Relaxed surfaces of YNiGa3 (Pnma)

Miller indices refer to the conventional cell with roughly a = 8.1 Å, b = 4.0 Å, c = 10.5 Å. A slab's termination, or an adsorbate's site, needn't be the most stable one. Unless it was free, the lattice is the bulk crystal's, which may come from another functional.

A (101) slab (24 Ga, 8 Ni and 8 Y atoms), relaxed in r2SCAN:
40
Lattice="4.0586 0 0 0 13.1757 0 0 0 29.1306" pbc="T T F"
Ga 3.044 10.787 7.879
Ga 1.015 12.465 8.74
Y 1.015 2.568 9.477
Y 1.015 9.163 9.494
Ni 3.044 11.339 10.154
Ga 3.044 0.461 10.275
Ga 3.044 4.558 10.277
Ga 3.044 7.1 10.407
Ni 1.015 5.832 10.922
Ga 1.015 11.723 11.305
Ni 3.044 2.421 11.602
Ga 3.044 9.565 11.664
Ga 1.015 3.765 12.195
Ga 1.015 1.143 12.392
Ga 1.015 7.643 12.481
Ni 1.015 9.947 13.007
Y 3.044 12.334 13.33
Y 3.044 5.558 13.39
Ga 3.044 2.25 13.973
Ga 3.044 9.06 14.162
Ga 1.015 4.116 14.968
Ga 1.015 10.926 15.157
Y 1.015 7.618 15.74
Y 1.015 0.842 15.801
Ni 3.044 3.228 16.124
Ga 3.044 5.532 16.649
Ga 3.044 12.032 16.739
Ga 3.044 9.41 16.936
Ga 1.015 3.611 17.466
Ni 1.015 10.755 17.528
Ga 3.044 1.453 17.825
Ni 3.044 7.344 18.208
Ga 1.015 6.075 18.724
Ga 1.015 8.618 18.853
Ga 1.015 12.714 18.855
Ni 1.015 1.837 18.977
Y 3.044 4.013 19.637
Y 3.044 10.608 19.654
Ga 3.044 0.71 20.391
Ga 1.015 2.388 21.252

A (101) slab with O added as an adsorbate (48 Ga, 16 Ni, 1 O and 16 Y atoms), relaxed in r2SCAN with the first 40 atoms held:
81
Lattice="8.1171 0 0 0 13.1757 0 0 0 29.1306" pbc="T T F"
Ga 3.044 10.787 6.629
Ga 7.102 10.787 6.629
Ga 1.015 12.465 7.49
Ga 5.073 12.465 7.49
Y 1.015 2.568 8.227
Y 5.073 2.568 8.227
Y 1.015 9.163 8.244
Y 5.073 9.163 8.244
Ni 3.044 11.339 8.904
Ni 7.102 11.339 8.904
Ga 3.044 0.461 9.025
Ga 7.102 0.461 9.025
Ga 3.044 4.558 9.027
Ga 7.102 4.558 9.027
Ga 3.044 7.1 9.157
Ga 7.102 7.1 9.157
Ni 1.015 5.832 9.672
Ni 5.073 5.832 9.672
Ga 1.015 11.723 10.055
Ga 5.073 11.723 10.055
Ni 3.044 2.421 10.352
Ni 7.102 2.421 10.352
Ga 3.044 9.565 10.414
Ga 7.102 9.565 10.414
Ga 1.015 3.765 10.945
Ga 5.073 3.765 10.945
Ga 1.015 1.143 11.142
Ga 5.073 1.143 11.142
Ga 1.015 7.643 11.231
Ga 5.073 7.643 11.231
Ni 1.015 9.947 11.757
Ni 5.073 9.947 11.757
Y 3.044 5.558 12.14
Y 7.102 5.558 12.14
Y 3.044 12.334 12.08
Y 7.102 12.334 12.08
Ga 3.044 2.25 12.723
Ga 7.102 2.25 12.723
Ga 3.044 9.06 12.912
Ga 7.102 9.06 12.912
Ga 1.015 4.117 13.727
Ga 5.073 4.126 13.737
Ga 1.015 10.923 13.885
Ga 5.073 10.927 13.928
Y 1.015 0.84 14.538
Y 1.015 7.635 14.48
Y 5.073 7.631 14.504
Y 5.073 0.844 14.557
Ni 3.042 3.22 14.877
Ni 7.104 3.22 14.877
Ga 3.036 5.525 15.397
Ga 7.11 5.525 15.397
Ga 3.058 12.02 15.521
Ga 7.089 12.02 15.521
Ga 3.058 9.421 15.753
Ga 7.088 9.421 15.753
Ga 1.015 3.578 16.229
Ga 5.073 3.599 16.236
Ni 1.015 10.735 16.218
Ni 5.073 10.74 16.321
Ga 3.043 1.454 16.57
Ga 7.103 1.454 16.57
Ni 3.047 7.325 16.962
Ni 7.099 7.325 16.962
Ga 1.015 6.032 17.48
Ga 5.073 6.087 17.499
Ga 1.015 8.541 17.504
Ga 1.015 12.725 17.475
Ga 5.073 8.642 17.604
Ni 5.073 1.808 17.742
Ga 5.073 12.672 17.664
Ni 1.015 1.814 17.758
Y 3.045 4.015 18.4
Y 7.102 4.015 18.4
Y 2.841 10.579 18.589
Y 7.305 10.579 18.589
Ga 3.043 0.734 19.124
Ga 7.103 0.734 19.124
O 1.015 9.662 19.197
Ga 1.015 2.404 20.025
Ga 5.073 2.439 19.996

A (101) slab with O added as an adsorbate (48 Ga, 16 Ni, 1 O and 16 Y atoms), relaxed in r2SCAN with the first 40 atoms held:
81
Lattice="8.1171 0 0 0 13.1757 0 0 0 29.1306" pbc="T T F"
Ga 3.044 10.787 6.629
Ga 7.102 10.787 6.629
Ga 1.015 12.465 7.49
Ga 5.073 12.465 7.49
Y 1.015 2.568 8.227
Y 5.073 2.568 8.227
Y 1.015 9.163 8.244
Y 5.073 9.163 8.244
Ni 3.044 11.339 8.904
Ni 7.102 11.339 8.904
Ga 3.044 0.461 9.025
Ga 7.102 0.461 9.025
Ga 3.044 4.558 9.027
Ga 7.102 4.558 9.027
Ga 3.044 7.1 9.157
Ga 7.102 7.1 9.157
Ni 1.015 5.832 9.672
Ni 5.073 5.832 9.672
Ga 1.015 11.723 10.055
Ga 5.073 11.723 10.055
Ni 3.044 2.421 10.352
Ni 7.102 2.421 10.352
Ga 3.044 9.565 10.414
Ga 7.102 9.565 10.414
Ga 1.015 3.765 10.945
Ga 5.073 3.765 10.945
Ga 1.015 1.143 11.142
Ga 5.073 1.143 11.142
Ga 1.015 7.643 11.231
Ga 5.073 7.643 11.231
Ni 1.015 9.947 11.757
Ni 5.073 9.947 11.757
Y 3.044 5.558 12.14
Y 7.102 5.558 12.14
Y 3.044 12.334 12.08
Y 7.102 12.334 12.08
Ga 3.044 2.25 12.723
Ga 7.102 2.25 12.723
Ga 3.044 9.06 12.912
Ga 7.102 9.06 12.912
Ga 1.015 4.122 13.728
Ga 5.073 4.116 13.729
Ga 1.015 10.926 13.909
Ga 5.073 10.925 13.929
Y 1.015 7.608 14.414
Y 1.015 0.839 14.533
Y 5.073 7.636 14.492
Y 5.073 0.828 14.573
Ni 3.041 3.221 14.874
Ni 7.105 3.221 14.874
Ga 3.05 5.523 15.39
Ga 7.096 5.523 15.39
Ga 3.053 12.012 15.537
Ga 7.094 12.012 15.537
Ga 3.065 9.419 15.76
Ga 7.082 9.419 15.76
Ga 1.015 3.561 16.231
Ga 5.073 3.59 16.233
Ni 1.015 10.722 16.282
Ni 5.073 10.746 16.323
Ga 3.035 1.468 16.56
Ga 7.112 1.468 16.56
Ni 3.052 7.312 16.961
Ni 7.095 7.312 16.961
Ga 1.015 8.539 17.32
Ga 1.015 12.752 17.44
Ga 1.015 6.048 17.49
Ga 5.073 6.087 17.488
Ga 5.073 8.65 17.587
Ni 5.073 1.798 17.739
Ga 5.073 12.65 17.709
Ni 1.015 1.819 17.794
Y 3.045 4.033 18.4
Y 7.101 4.033 18.4
Y 2.75 10.605 18.731
Y 7.396 10.605 18.731
Ga 3.053 0.795 19.102
Ga 7.093 0.795 19.102
O 1.015 10.282 19.754
Ga 1.015 2.479 20.043
Ga 5.073 2.502 19.984
